Relaxed structures: AgMg(110) on C-ended WC(0001) (tungsten carbide structure)

The metal film is strained to fit the substrate, and the learned potential PET-MAD placed it. DFT then relaxed the substrate's upper half and the film's two nearest planes, with the rest of the film rigid.

The strained film alone (20 Ag and 20 Mg atoms), relaxed in r2SCAN+rVV10:
40
Lattice="-1.4534 7.5518 0 -8.7201 -5.0345 0 0 0 26.8514" pbc="T T F"
Mg -5.933 -0.052 13.848
Mg -2.945 -0.045 13.775
Mg -7.289 2.679 13.805
Mg -1.279 2.558 13.947
Ag -0.054 0.088 14.039
Ag -4.284 2.372 13.969
Mg -2.937 4.988 14.014
Ag -7.224 -2.43 14.11
Ag -8.8 0.155 14.091
Ag -5.747 5.008 14.069
Ag -2.869 -1.648 16.432
Ag -8.397 -3.331 16.499
Mg -5.628 -2.499 16.495
Mg -7.884 -0.562 16.51
Ag -5.098 0.354 16.489
Mg -2.394 1.09 16.54
Ag -7.516 2.205 16.546
Mg -4.752 3.145 16.488
Ag -1.955 3.807 16.459
Mg -1.541 6.505 16.508
Ag -6.731 -1.444 18.887
Mg -3.97 -0.688 18.887
Ag -1.209 0.067 18.887
Ag -9.057 0.57 18.887
Mg -6.295 1.325 18.887
Ag -3.534 2.081 18.887
Mg -0.773 2.836 18.887
Mg -8.621 3.339 18.887
Ag -5.859 4.095 18.887
Mg -3.098 4.85 18.887
Ag -8.33 -3.206 21.212
Mg -5.569 -2.45 21.212
Mg -7.894 -0.437 21.212
Ag -5.133 0.319 21.212
Mg -2.371 1.074 21.212
Ag -7.458 2.332 21.212
Mg -4.697 3.088 21.212
Ag -1.935 3.843 21.212
Ag -4.261 5.856 21.212
Mg -1.499 6.612 21.212

The substrate's slab alone (30 C and 30 W atoms), relaxed in r2SCAN+rVV10:
60
Lattice="-1.4534 7.5518 0 -8.7201 -5.0345 0 0 0 26.8514" pbc="T T F"
W -7.267 -2.518 5.5
W -4.36 -2.518 5.5
W -8.72 0 5.5
W -5.814 0 5.5
W -2.907 0 5.5
W 0 -0.001 5.5
W -7.267 2.517 5.5
W -4.36 2.517 5.5
W -1.454 2.517 5.5
W -2.907 5.034 5.5
C -8.72 -3.357 6.859
C -5.814 -3.357 6.859
C -7.267 -0.839 6.859
C -4.36 -0.839 6.859
C -1.454 -0.839 6.859
C -8.72 1.678 6.859
C -5.814 1.678 6.859
C -2.907 1.678 6.859
C -4.36 4.195 6.859
C -1.453 4.195 6.859
W -7.267 -2.517 8.296
W -4.36 -2.517 8.296
W -8.72 0 8.296
W -5.813 0 8.296
W -2.907 0 8.296
W 0 0 8.296
W -7.267 2.517 8.296
W -4.36 2.517 8.296
W -1.453 2.517 8.296
W -2.907 5.035 8.296
C -8.72 -3.356 9.666
C -5.813 -3.356 9.666
C -7.266 -0.839 9.666
C -4.36 -0.839 9.666
C -1.453 -0.839 9.666
C -8.72 1.678 9.666
C -5.813 1.678 9.666
C -2.906 1.678 9.666
C -4.36 4.196 9.666
C -1.453 4.196 9.666
W -7.268 -2.517 11.188
W -4.361 -2.517 11.188
W -8.721 0.001 11.188
W -5.814 0.001 11.188
W -2.908 0.001 11.188
W -0.001 0.001 11.188
W -7.268 2.518 11.188
W -4.361 2.518 11.188
W -1.454 2.518 11.188
W -2.908 5.035 11.188
C -8.722 -3.355 12.274
C -5.816 -3.355 12.274
C -7.269 -0.838 12.274
C -4.362 -0.838 12.274
C -1.456 -0.838 12.274
C -8.722 1.68 12.274
C -5.816 1.68 12.274
C -2.909 1.68 12.274
C -4.362 4.197 12.274
C -1.456 4.197 12.274

The strained film alone (20 Ag and 20 Mg atoms), relaxed in r2SCAN+rVV10:
40
Lattice="-1.4534 7.5518 0 -8.7201 -5.0345 0 0 0 26.8514" pbc="T T F"
Mg -4.006 -0.988 14.302
Mg -6.331 1.026 14.302
Mg -0.808 2.537 14.302
Mg -8.656 3.04 14.302
Mg -3.134 4.55 14.302
Ag -6.764 -1.744 14.504
Ag -1.241 -0.233 14.504
Ag -9.089 0.27 14.504
Ag -3.566 1.78 14.504
Ag -5.892 3.794 14.504
Ag -8.373 -3.513 16.741
Ag -5.175 0.011 16.741
Ag -7.501 2.025 16.741
Ag -1.978 3.535 16.741
Ag -4.303 5.549 16.741
Mg -5.61 -2.759 16.843
Mg -7.935 -0.745 16.843
Mg -2.412 0.765 16.843
Mg -4.738 2.779 16.843
Mg -1.54 6.303 16.843
Ag -6.771 -1.749 19.218
Mg -4.01 -0.994 19.218
Ag -1.248 -0.239 19.218
Ag -9.096 0.264 19.218
Mg -6.335 1.02 19.218
Ag -3.574 1.775 19.218
Mg -0.812 2.53 19.218
Mg -8.66 3.033 19.218
Ag -5.899 3.789 19.218
Mg -3.138 4.544 19.218
Ag -8.37 -3.512 21.542
Mg -5.608 -2.756 21.542
Mg -7.934 -0.743 21.542
Ag -5.172 0.013 21.542
Mg -2.411 0.768 21.542
Ag -7.498 2.026 21.542
Mg -4.736 2.782 21.542
Ag -1.975 3.537 21.542
Ag -4.3 5.551 21.542
Mg -1.539 6.306 21.542
